Relaxed crystal structures

V2MoSi6 (C222), relaxed in r2SCAN:
{"group": "C222", "cell": {"a": 4.573, "b": 7.904, "c": 6.37}, "sites": [["V", "4k", 0.25, 0.25, 0.6668], ["Mo", "2a", 0, 0, 0], ["Si", "4g", 0, 0.336, 0], ["Si", "8l", 0.24, 0.4176, 0.3375]]}

Mn3Al2Si4 (C222), relaxed in r2SCAN:
{"group": "C222", "cell": {"a": 4.428, "b": 7.578, "c": 6.361}, "sites": [["Mn", "4k", 0.25, 0.25, 0.6492], ["Mn", "2a", 0, 0, 0], ["Al", "4g", 0, 0.3302, 0], ["Si", "8l", 0.2526, 0.4187, 0.3306]]}

Mn3Al2Si4 (C222), no spin, relaxed in r2SCAN:
{"group": "C222", "cell": {"a": 4.422, "b": 7.558, "c": 6.317}, "sites": [["Mn", "4k", 0.25, 0.25, 0.6501], ["Mn", "2a", 0, 0, 0], ["Al", "4g", 0, 0.3296, 0], ["Si", "8l", 0.2539, 0.418, 0.3311]]}

V2FeSi6 (C222), relaxed in PBE:
{"group": "C222", "cell": {"a": 4.428, "b": 7.795, "c": 6.41}, "sites": [["V", "4k", 0.25, 0.25, 0.6742], ["Fe", "2a", 0, 0, 0], ["Si", "4g", 0, 0.3351, 0], ["Si", "8l", 0.2492, 0.4164, 0.3331]]}

TiMn2Si6 (C222), relaxed in r2SCAN:
{"group": "C222", "cell": {"a": 4.49, "b": 7.667, "c": 6.414}, "sites": [["Mn", "4k", 0.25, 0.25, 0.656], ["Ti", "2a", 0, 0, 0], ["Si", "4g", 0, 0.3335, 0], ["Si", "8l", 0.2471, 0.4163, 0.3363]]}

TiMn2Si6 (C222), no spin, relaxed in r2SCAN:
{"group": "C222", "cell": {"a": 4.456, "b": 7.625, "c": 6.376}, "sites": [["Mn", "4k", 0.25, 0.25, 0.6537], ["Ti", "2a", 0, 0, 0], ["Si", "4g", 0, 0.332, 0], ["Si", "8l", 0.2455, 0.4164, 0.3363]]}

VMn2Si6 (C222), relaxed in r2SCAN:
{"group": "C222", "cell": {"a": 4.421, "b": 7.528, "c": 6.357}, "sites": [["Mn", "4k", 0.25, 0.25, 0.667], ["V", "2a", 0, 0, 0], ["Si", "4g", 0, 0.3328, 0], ["Si", "8l", 0.2491, 0.4158, 0.3346]]}

Ta2MnSi6 (C222), relaxed in PBE:
{"group": "C222", "cell": {"a": 4.624, "b": 8.214, "c": 6.535}, "sites": [["Ta", "4k", 0.25, 0.25, 0.6688], ["Mn", "2a", 0, 0, 0], ["Si", "4g", 0, 0.3404, 0], ["Si", "8l", 0.2476, 0.4214, 0.3257]]}

MoMn2Al2Si4 (C222), relaxed in r2SCAN:
{"group": "C222", "cell": {"a": 4.552, "b": 7.727, "c": 6.403}, "sites": [["Mn", "4k", 0.25, 0.25, 0.6472], ["Mo", "2a", 0, 0, 0], ["Al", "4g", 0, 0.3309, 0], ["Si", "8l", 0.2466, 0.417, 0.3371]]}

Ti2MnSi6 (C222), relaxed in r2SCAN:
{"group": "C222", "cell": {"a": 4.59, "b": 8.081, "c": 6.454}, "sites": [["Ti", "4k", 0.25, 0.25, 0.6672], ["Mn", "2a", 0, 0, 0], ["Si", "4g", 0, 0.3338, 0], ["Si", "8l", 0.2422, 0.421, 0.3298]]}

WMo2Si6 (C222), relaxed in r2SCAN:
{"group": "C222", "cell": {"a": 4.585, "b": 7.935, "c": 6.586}, "sites": [["Mo", "4k", 0.25, 0.25, 0.6665], ["W", "2a", 0, 0, 0], ["Si", "4g", 0, 0.3355, 0], ["Si", "8l", 0.2449, 0.4181, 0.3339]]}

TiMn2Si6 (C222), relaxed in PBE:
{"group": "C222", "cell": {"a": 4.498, "b": 7.694, "c": 6.425}, "sites": [["Mn", "4k", 0.25, 0.25, 0.654], ["Ti", "2a", 0, 0, 0], ["Si", "4g", 0, 0.3321, 0], ["Si", "8l", 0.2461, 0.4165, 0.3363]]}
